Relaxed surfaces of Zr19C16As4 (R-3m)

Miller indices refer to the conventional cell with roughly a = 3.4 Å, c = 168.1 Å. A slab's termination, or an adsorbate's site, needn't be the most stable one. Unless it was free, the lattice is the bulk crystal's, which may come from another functional.

A (0001) slab (8 As, 32 C and 38 Zr atoms), relaxed in r2SCAN:
78
Lattice="3.374 0 0 0 5.844 0 0 0 69.4734" pbc="T T F"
As 1.687 3.594 7.387
As 0 5.503 7.393
Zr 1.687 0.946 9.537
Zr 0 3.884 9.667
C 0 1.911 10.725
C 1.687 4.908 10.785
Zr 0 0.007 12.234
Zr 1.687 2.91 12.253
C 1.687 0.978 13.511
C 0 3.888 13.506
Zr 0 1.945 14.897
Zr 1.687 4.869 14.893
C 1.687 2.92 16.229
C 0 5.842 16.225
Zr 1.687 0.972 17.555
Zr 0 3.894 17.554
C 0 1.946 18.944
C 1.687 4.868 18.945
Zr 1.687 2.92 20.212
Zr 0 5.842 20.212
C 1.687 0.973 21.683
C 0 3.895 21.683
Zr 0 1.947 22.863
Zr 1.687 4.868 22.862
As 1.687 2.92 24.807
As 0 5.842 24.807
Zr 0 1.948 26.751
Zr 1.687 4.87 26.751
C 1.687 0.974 27.931
C 0 3.895 27.931
Zr 0 0 29.403
Zr 1.687 2.922 29.403
C 0 1.948 30.67
C 1.687 4.87 30.669
Zr 1.687 0.974 32.066
Zr 0 3.896 32.066
C 0 0 33.383
C 1.687 2.922 33.383
Zr 0 1.948 34.737
Zr 1.687 4.87 34.737
C 1.687 0.974 36.09
C 0 3.896 36.091
Zr 0 0 37.407
Zr 1.687 2.922 37.407
C 0 1.948 38.804
C 1.687 4.87 38.804
Zr 1.687 0.974 40.071
Zr 0 3.896 40.071
C 0 0.001 41.542
C 1.687 2.922 41.542
Zr 0 1.948 42.723
Zr 1.687 4.87 42.722
As 1.687 0.976 44.667
As 0 3.898 44.667
Zr 0 1.949 46.611
Zr 1.687 4.872 46.611
C 0 0.001 47.79
C 1.687 2.923 47.79
Zr 1.687 0.976 49.262
Zr 0 3.898 49.261
C 0 1.95 50.529
C 1.687 4.872 50.529
Zr 0 0.002 51.919
Zr 1.687 2.924 51.918
C 1.687 0.976 53.244
C 0 3.898 53.248
Zr 0 1.951 54.576
Zr 1.687 4.871 54.58
C 0 0.008 55.968
C 1.687 2.918 55.962
Zr 1.687 0.986 57.22
Zr 0 3.889 57.239
C 0 1.985 58.748
C 1.687 4.832 58.689
Zr 0 0.012 59.807
Zr 1.687 2.95 59.936
As 1.687 0.302 62.086
As 0 4.237 62.08
